Relaxed structures from a DFT study of CNH2 adsorbed on Al-terminated θ-CuAl2(001)

They can include metastable forms and reference structures, such as a clean host or a free molecule. Learned potentials proposed many of the starting structures, and made any amorphous part.

A slab (Al64CCu24H2N), relaxed in rev-vdW-DF2 with the first 48 atoms held:
92
Lattice="12.0884 0 0 0 12.0884 0 0 0 22.5" pbc="T T F"
Al 3.979 0.957 6
Al 10.023 0.957 6
Al 0.957 2.065 6
Al 7.001 2.065 6
Al 5.088 3.979 6
Al 11.132 3.979 6
Al 2.065 5.088 6
Al 8.11 5.088 6
Al 3.979 7.001 6
Al 10.023 7.001 6
Al 0.957 8.11 6
Al 7.001 8.11 6
Al 5.088 10.023 6
Al 11.132 10.023 6
Al 2.065 11.132 6
Al 8.11 11.132 6
Cu 0 0 7.218
Cu 6.044 0 7.218
Cu 3.022 3.022 7.218
Cu 9.066 3.022 7.218
Cu 0 6.044 7.218
Cu 6.044 6.044 7.218
Cu 3.022 9.066 7.218
Cu 9.066 9.066 7.218
Al 2.065 0.957 8.435
Al 8.11 0.957 8.435
Al 5.088 2.065 8.435
Al 11.132 2.065 8.435
Al 0.957 3.979 8.435
Al 7.001 3.979 8.435
Al 3.979 5.088 8.435
Al 10.023 5.088 8.435
Al 2.065 7.001 8.435
Al 8.11 7.001 8.435
Al 5.088 8.11 8.435
Al 11.132 8.11 8.435
Al 0.957 10.023 8.435
Al 7.001 10.023 8.435
Al 3.979 11.132 8.435
Al 10.023 11.132 8.435
Cu 0 0 9.653
Cu 6.044 0 9.653
Cu 3.022 3.022 9.653
Cu 9.066 3.022 9.653
Cu 0 6.044 9.653
Cu 6.044 6.044 9.653
Cu 3.022 9.066 9.653
Cu 9.066 9.066 9.653
Al 3.963 0.937 10.809
Al 0.963 2.086 10.791
Al 7 2.088 10.814
Al 5.09 3.987 10.809
Al 11.16 3.977 10.779
Al 2.043 5.081 10.849
Al 8.113 5.09 10.816
Al 3.937 6.965 10.823
Al 10.008 6.977 10.802
Al 0.975 8.102 10.82
Al 6.988 8.113 10.825
Al 5.094 10.013 10.825
Al 11.156 10.013 10.818
Al 2.067 11.132 10.824
Al 8.135 11.151 10.804
Al 10.041 0.967 10.87
Cu 6.046 0.011 12.116
Cu 3.035 3.012 12.101
Cu 9.133 3.013 12.145
Cu 0.01 6.056 12.083
Cu 9.073 9.051 12.114
Cu 12.084 0.048 12.154
Cu 5.998 6.041 12.156
Cu 3.022 9.04 12.155
Al 8.145 0.922 13.101
Al 2.095 0.95 13.114
Al 5.138 2.113 13.085
Al 11.442 2.362 13.066
Al 7.033 3.95 13.118
Al 10.04 5.111 13.109
Al 8.151 6.944 13.093
Al 11.149 8.122 13.098
Al 5.167 8.197 13.078
Al 0.908 10.011 13.111
Al 7.019 10.038 13.118
Al 9.99 11.143 13.11
Al 3.948 11.174 13.099
Al 4.044 4.998 13.223
Al 1.921 7.156 13.311
Al 1.212 4.302 13.451
C 2.422 5.596 14.345
N 3.612 5.265 15.186
H 4.024 6.06 15.685
H 3.467 4.492 15.842

A slab (Al64CCu24H2N), relaxed in rev-vdW-DF2 with the first 48 atoms held:
92
Lattice="12.0884 0 0 0 12.0884 0 0 0 22.5" pbc="T T F"
Al 3.979 0.957 6
Al 10.023 0.957 6
Al 0.957 2.065 6
Al 7.001 2.065 6
Al 5.088 3.979 6
Al 11.132 3.979 6
Al 2.065 5.088 6
Al 8.11 5.088 6
Al 3.979 7.001 6
Al 10.023 7.001 6
Al 0.957 8.11 6
Al 7.001 8.11 6
Al 5.088 10.023 6
Al 11.132 10.023 6
Al 2.065 11.132 6
Al 8.11 11.132 6
Cu 0 0 7.218
Cu 6.044 0 7.218
Cu 3.022 3.022 7.218
Cu 9.066 3.022 7.218
Cu 0 6.044 7.218
Cu 6.044 6.044 7.218
Cu 3.022 9.066 7.218
Cu 9.066 9.066 7.218
Al 2.065 0.957 8.435
Al 8.11 0.957 8.435
Al 5.088 2.065 8.435
Al 11.132 2.065 8.435
Al 0.957 3.979 8.435
Al 7.001 3.979 8.435
Al 3.979 5.088 8.435
Al 10.023 5.088 8.435
Al 2.065 7.001 8.435
Al 8.11 7.001 8.435
Al 5.088 8.11 8.435
Al 11.132 8.11 8.435
Al 0.957 10.023 8.435
Al 7.001 10.023 8.435
Al 3.979 11.132 8.435
Al 10.023 11.132 8.435
Cu 0 0 9.653
Cu 6.044 0 9.653
Cu 3.022 3.022 9.653
Cu 9.066 3.022 9.653
Cu 0 6.044 9.653
Cu 6.044 6.044 9.653
Cu 3.022 9.066 9.653
Cu 9.066 9.066 9.653
Al 3.95 0.932 10.795
Al 9.991 0.937 10.837
Al 0.946 2.073 10.827
Al 7.003 2.07 10.805
Al 5.105 3.974 10.822
Al 11.136 3.973 10.83
Al 2.089 5.11 10.803
Al 8.105 5.089 10.832
Al 10 6.979 10.804
Al 0.955 8.128 10.82
Al 6.998 8.127 10.786
Al 5.108 10.02 10.786
Al 11.14 10.024 10.805
Al 2.065 11.125 10.827
Al 3.997 7.015 10.876
Al 8.094 11.128 10.876
Cu 6.027 0.001 12.077
Cu 3.027 3.012 12.115
Cu 12.078 6.059 12.116
Cu 9.058 9.063 12.086
Cu 12.069 0.003 12.151
Cu 9.067 3.008 12.153
Cu 6.039 6.092 12.162
Cu 3.071 9.055 12.152
Al 2.118 0.9 13.097
Al 5.09 2.067 13.1
Al 11.213 2.151 13.088
Al 0.972 4.001 13.121
Al 6.945 3.951 13.109
Al 3.941 5.104 13.112
Al 9.973 5.148 13.101
Al 2.088 6.963 13.107
Al 8.128 7.024 13.132
Al 11.142 8.148 13.096
Al 5.388 8.409 13.074
Al 0.942 9.98 13.116
Al 3.992 11.144 13.128
Al 10.01 11.132 13.103
Al 7.949 1.092 13.236
Al 7.269 10.322 13.475
C 8.478 11.662 14.428
N 8.676 11.765 15.825
H 9.239 0.456 16.166
H 8.902 10.902 16.32

A slab (Al64CCu24H2N), relaxed in rev-vdW-DF2 with the first 48 atoms held:
92
Lattice="12.0884 0 0 0 12.0884 0 0 0 22.5" pbc="T T F"
Al 3.979 0.957 6
Al 10.023 0.957 6
Al 0.957 2.065 6
Al 7.001 2.065 6
Al 5.088 3.979 6
Al 11.132 3.979 6
Al 2.065 5.088 6
Al 8.11 5.088 6
Al 3.979 7.001 6
Al 10.023 7.001 6
Al 0.957 8.11 6
Al 7.001 8.11 6
Al 5.088 10.023 6
Al 11.132 10.023 6
Al 2.065 11.132 6
Al 8.11 11.132 6
Cu 0 0 7.218
Cu 6.044 0 7.218
Cu 3.022 3.022 7.218
Cu 9.066 3.022 7.218
Cu 0 6.044 7.218
Cu 6.044 6.044 7.218
Cu 3.022 9.066 7.218
Cu 9.066 9.066 7.218
Al 2.065 0.957 8.435
Al 8.11 0.957 8.435
Al 5.088 2.065 8.435
Al 11.132 2.065 8.435
Al 0.957 3.979 8.435
Al 7.001 3.979 8.435
Al 3.979 5.088 8.435
Al 10.023 5.088 8.435
Al 2.065 7.001 8.435
Al 8.11 7.001 8.435
Al 5.088 8.11 8.435
Al 11.132 8.11 8.435
Al 0.957 10.023 8.435
Al 7.001 10.023 8.435
Al 3.979 11.132 8.435
Al 10.023 11.132 8.435
Cu 0 0 9.653
Cu 6.044 0 9.653
Cu 3.022 3.022 9.653
Cu 9.066 3.022 9.653
Cu 0 6.044 9.653
Cu 6.044 6.044 9.653
Cu 3.022 9.066 9.653
Cu 9.066 9.066 9.653
Al 3.967 0.949 10.827
Al 9.995 0.938 10.818
Al 0.94 2.082 10.812
Al 6.992 2.076 10.809
Al 5.106 3.971 10.815
Al 11.132 3.979 10.845
Al 2.084 5.115 10.818
Al 8.116 5.11 10.791
Al 3.988 7.021 10.811
Al 10 6.995 10.791
Al 0.946 8.118 10.809
Al 5.119 9.991 10.85
Al 11.139 10.005 10.815
Al 2.074 11.143 10.827
Al 8.09 11.123 10.81
Al 6.997 8.113 10.859
Cu 6.021 0 12.131
Cu 3.033 3.038 12.124
Cu 9.074 3.049 12.133
Cu 12.061 6.037 12.133
Cu 6.044 6.053 12.107
Cu 3.023 9.089 12.131
Cu 9.056 9.066 12.108
Cu 12.072 12.077 12.124
Al 9.835 5.276 13.046
Al 2.063 0.959 13.117
Al 8.118 0.965 13.111
Al 5.146 2.136 13.092
Al 11.167 2.09 13.097
Al 0.931 3.943 13.097
Al 7.004 4.003 13.118
Al 3.944 5.144 13.091
Al 2.057 6.992 13.11
Al 11.108 8.107 13.118
Al 0.887 9.965 13.092
Al 3.912 11.198 13.121
Al 9.966 11.166 13.091
Al 4.925 8.027 13.223
Al 7.082 10.187 13.221
Al 7.939 7.17 13.328
C 6.336 8.776 14.329
N 7.24 7.876 15.083
H 6.75 7.196 15.674
H 7.926 8.37 15.665

A slab (Al64CCu24H2N), relaxed in rev-vdW-DF2 with the first 48 atoms held:
92
Lattice="12.0884 0 0 0 12.0884 0 0 0 22.5" pbc="T T F"
Al 3.979 0.957 6
Al 10.023 0.957 6
Al 0.957 2.065 6
Al 7.001 2.065 6
Al 5.088 3.979 6
Al 11.132 3.979 6
Al 2.065 5.088 6
Al 8.11 5.088 6
Al 3.979 7.001 6
Al 10.023 7.001 6
Al 0.957 8.11 6
Al 7.001 8.11 6
Al 5.088 10.023 6
Al 11.132 10.023 6
Al 2.065 11.132 6
Al 8.11 11.132 6
Cu 0 0 7.218
Cu 6.044 0 7.218
Cu 3.022 3.022 7.218
Cu 9.066 3.022 7.218
Cu 0 6.044 7.218
Cu 6.044 6.044 7.218
Cu 3.022 9.066 7.218
Cu 9.066 9.066 7.218
Al 2.065 0.957 8.435
Al 8.11 0.957 8.435
Al 5.088 2.065 8.435
Al 11.132 2.065 8.435
Al 0.957 3.979 8.435
Al 7.001 3.979 8.435
Al 3.979 5.088 8.435
Al 10.023 5.088 8.435
Al 2.065 7.001 8.435
Al 8.11 7.001 8.435
Al 5.088 8.11 8.435
Al 11.132 8.11 8.435
Al 0.957 10.023 8.435
Al 7.001 10.023 8.435
Al 3.979 11.132 8.435
Al 10.023 11.132 8.435
Cu 0 0 9.653
Cu 6.044 0 9.653
Cu 3.022 3.022 9.653
Cu 9.066 3.022 9.653
Cu 0 6.044 9.653
Cu 6.044 6.044 9.653
Cu 3.022 9.066 9.653
Cu 9.066 9.066 9.653
Al 3.981 0.953 10.808
Al 10.015 0.951 10.828
Al 0.935 2.088 10.802
Al 6.979 2.087 10.842
Al 11.133 3.983 10.829
Al 2.086 5.089 10.79
Al 8.112 5.084 10.809
Al 3.977 6.98 10.79
Al 10.018 6.981 10.824
Al 6.978 8.132 10.801
Al 5.083 10.021 10.829
Al 11.154 10 10.805
Al 2.084 11.137 10.824
Al 8.116 11.139 10.827
Al 5.083 3.984 10.883
Al 0.975 8.092 10.877
Cu 0.009 0.012 12.117
Cu 6.047 0.015 12.149
Cu 3.012 3.027 12.079
Cu 9.05 3.02 12.149
Cu 6.038 6.054 12.079
Cu 9.055 9.056 12.117
Cu 0.045 6.052 12.155
Cu 3.014 9.021 12.155
Al 8.187 0.879 13.094
Al 2.089 0.955 13.102
Al 11.19 2.123 13.099
Al 0.98 3.968 13.131
Al 9.998 5.134 13.113
Al 2.358 6.708 13.074
Al 8.111 6.978 13.102
Al 5.1 8.088 13.131
Al 11.151 8.149 13.108
Al 0.917 10.004 13.108
Al 6.945 9.965 13.099
Al 10.035 11.119 13.118
Al 3.932 11.156 13.113
Al 5.003 2.011 13.175
Al 7.059 4.07 13.184
Al 4.261 4.805 13.491
C 5.591 3.472 14.428
N 5.836 3.213 15.805
H 5.065 2.79 16.322
H 6.239 3.983 16.339

A slab (Al64CCu24H2N), relaxed in rev-vdW-DF2 with the first 48 atoms held:
92
Lattice="12.0884 0 0 0 12.0884 0 0 0 22.5" pbc="T T F"
Al 3.979 0.957 6
Al 10.023 0.957 6
Al 0.957 2.065 6
Al 7.001 2.065 6
Al 5.088 3.979 6
Al 11.132 3.979 6
Al 2.065 5.088 6
Al 8.11 5.088 6
Al 3.979 7.001 6
Al 10.023 7.001 6
Al 0.957 8.11 6
Al 7.001 8.11 6
Al 5.088 10.023 6
Al 11.132 10.023 6
Al 2.065 11.132 6
Al 8.11 11.132 6
Cu 0 0 7.218
Cu 6.044 0 7.218
Cu 3.022 3.022 7.218
Cu 9.066 3.022 7.218
Cu 0 6.044 7.218
Cu 6.044 6.044 7.218
Cu 3.022 9.066 7.218
Cu 9.066 9.066 7.218
Al 2.065 0.957 8.435
Al 8.11 0.957 8.435
Al 5.088 2.065 8.435
Al 11.132 2.065 8.435
Al 0.957 3.979 8.435
Al 7.001 3.979 8.435
Al 3.979 5.088 8.435
Al 10.023 5.088 8.435
Al 2.065 7.001 8.435
Al 8.11 7.001 8.435
Al 5.088 8.11 8.435
Al 11.132 8.11 8.435
Al 0.957 10.023 8.435
Al 7.001 10.023 8.435
Al 3.979 11.132 8.435
Al 10.023 11.132 8.435
Cu 0 0 9.653
Cu 6.044 0 9.653
Cu 3.022 3.022 9.653
Cu 9.066 3.022 9.653
Cu 0 6.044 9.653
Cu 6.044 6.044 9.653
Cu 3.022 9.066 9.653
Cu 9.066 9.066 9.653
Al 3.943 0.923 10.766
Al 10.05 0.966 10.831
Al 7.003 2.074 10.783
Al 5.102 3.984 10.847
Al 11.157 3.963 10.79
Al 2.084 5.109 10.805
Al 8.123 5.09 10.822
Al 3.981 7.012 10.79
Al 10.025 6.979 10.823
Al 0.975 8.115 10.842
Al 6.992 8.098 10.831
Al 5.076 9.997 10.846
Al 11.157 10.015 10.815
Al 2.059 11.13 10.802
Al 8.153 11.137 10.816
Al 0.979 2.071 10.872
Cu 3.098 3.037 12.047
Cu 9.062 3.016 12.11
Cu 0.037 6.061 12.125
Cu 9.079 9.055 12.125
Cu 6.076 11.99 12.092
Cu 0.077 0.068 12.19
Cu 6.047 6.014 12.161
Cu 3.017 9.101 12.163
Al 5.255 1.978 12.991
Al 3.803 11.342 13.046
Al 8.149 0.896 13.089
Al 11.128 2.142 13.101
Al 6.991 3.927 13.112
Al 2.225 6.902 13.052
Al 8.212 6.911 13.087
Al 11.166 8.144 13.108
Al 6.946 9.897 13.09
Al 0.909 10.007 13.116
Al 10.042 11.159 13.114
Al 10.075 5.033 13.156
Al 5.061 8.066 13.162
Al 0.841 4.063 13.257
Al 4.036 5.01 13.328
Al 2.043 1.203 13.495
C 2.407 3.124 13.989
N 3.42 3.796 14.869
H 4.144 3.144 15.213
H 2.981 4.243 15.683
